Relaxed surfaces of La4Ru (I41/amd)

Miller indices refer to the conventional cell with roughly a = 8.9 Å, c = 8.7 Å. A slab's termination, or an adsorbate's site, needn't be the most stable one. Unless it was free, the lattice is the bulk crystal's, which may come from another functional.

A (101) slab (24 La and 6 Ru atoms), relaxed in r2SCAN+rVV10:
30
Lattice="7.5956 0 0 -2.4741 7.1813 0 0 0 32.102" pbc="T T F"
La 2.336 1.043 7.725
La 5.526 4.184 8.309
La 6.205 0.502 8.654
La 1.633 4.742 8.654
Ru 0.671 2.23 9.137
Ru 4.308 5.053 10.468
La 3.361 2.558 11.074
La -1.237 6.762 11.074
La -0.493 3.06 11.513
La 2.464 6.368 11.93
La 4.946 4.598 13.998
La 2.781 0.725 14.468
La 6.587 1.172 14.758
La 1.125 4.162 14.758
Ru 3.041 5.956 15.269
Ru 1.734 1.472 16.833
La 3.65 3.266 17.344
La -1.812 6.257 17.344
La 1.993 6.704 17.634
La -0.171 2.83 18.104
La 2.311 1.06 20.172
La 5.268 4.368 20.589
La 6.012 0.667 21.027
La 1.414 4.871 21.027
Ru 0.467 2.376 21.634
Ru 4.104 5.198 22.965
La 3.142 2.687 23.448
La -1.43 6.926 23.448
La -0.751 3.244 23.792
La 2.439 6.386 24.377

A (112) slab (24 La and 6 Ru atoms), relaxed in r2SCAN+rVV10:
30
Lattice="7.5956 0 0 0 12.474 0 0 0 26.0557" pbc="T T F"
La 2.838 5.9 7.966
La 6.636 6.574 7.966
La 7.262 2.897 8.852
La 3.464 9.577 8.852
Ru 5.533 4.701 9.469
Ru 1.735 7.773 9.469
La 3.539 2.892 9.972
La 7.337 9.582 9.972
La 0.721 5.843 11.152
La 4.519 6.631 11.152
La 1.482 0.276 11.383
La 5.279 12.198 11.383
La 6.127 3.341 12.527
La 2.329 9.133 12.527
Ru 4.2 1.577 13.028
Ru 0.402 10.898 13.028
La 2.272 3.341 13.529
La 6.07 9.133 13.529
La 6.918 0.276 14.673
La 3.12 12.198 14.673
La 0.083 5.843 14.904
La 3.881 6.631 14.904
La 4.86 2.892 16.084
La 1.063 9.582 16.084
Ru 2.866 4.701 16.587
Ru 6.664 7.773 16.587
La 1.137 2.897 17.204
La 4.935 9.577 17.204
La 5.562 5.9 18.09
La 1.764 6.574 18.09

A (103) slab (32 La and 8 Ru atoms), relaxed in r2SCAN+rVV10:
40
Lattice="8.8205 0 0 -4.4102 13.9228 0 0 0 27.3494" pbc="T T F"
La -0.138 11.665 8.012
La 4.548 11.665 8.012
La 2.205 8.577 8.76
La -2.205 8.446 9.053
Ru 2.205 11.201 9.348
Ru -2.205 10.963 9.976
La 0.387 6.163 10.575
La 4.024 6.163 10.575
La 2.205 13.642 10.572
La 6.615 3.363 10.815
La -2.205 13.55 10.753
Ru 6.615 5.9 11.306
La 0.254 10.456 11.408
La 4.157 10.456 11.408
La 2.205 3.003 11.789
La -2.205 8.12 12.841
Ru 2.205 5.267 13.214
La 2.205 7.876 13.308
La 4.833 0.877 13.421
La 8.398 0.877 13.421
La -0.422 4.948 13.928
La 4.833 4.948 13.928
La -2.205 11.871 14.041
Ru 2.205 0.557 14.136
La 2.205 11.628 14.508
La 2.205 2.822 15.56
La -0.254 9.291 15.942
La 4.664 9.291 15.942
Ru 2.205 13.848 16.044
La 6.615 2.462 16.535
La 2.205 6.197 16.597
La 6.615 6.106 16.777
La -4.024 13.584 16.775
La -0.387 13.584 16.775
Ru 2.205 8.785 17.373
Ru -2.205 8.546 18.002
La 2.205 11.301 18.297
La -2.205 11.17 18.589
La 0.138 8.082 19.337
La 4.272 8.082 19.337

A (001) slab (24 La and 6 Ru atoms), relaxed in r2SCAN+rVV10:
30
Lattice="8.8205 0 0 0 8.8205 0 0 0 27.9619" pbc="T T F"
La 2.409 6.615 7.955
La 6.411 6.615 7.955
Ru 0 6.615 9.263
La 0 0.436 9.541
La 0 3.974 9.541
La 4.41 0.445 9.917
La 4.41 3.965 9.917
Ru 4.41 6.615 10.182
La 1.872 6.615 11.587
La 6.948 6.615 11.587
La 1.818 2.205 12.195
La 7.003 2.205 12.195
Ru 4.41 2.205 12.798
La 4.41 4.733 13.59
La 4.41 8.498 13.59
La 0 4.733 14.372
La 0 8.498 14.372
Ru 0 2.205 15.164
La 2.592 2.205 15.767
La 6.228 2.205 15.767
La 2.538 6.615 16.375
La 6.282 6.615 16.375
Ru 0 6.615 17.78
La 0 0.445 18.045
La 0 3.965 18.045
La 4.41 0.436 18.421
La 4.41 3.974 18.421
Ru 4.41 6.615 18.699
La 2.001 6.615 20.007
La 6.82 6.615 20.007
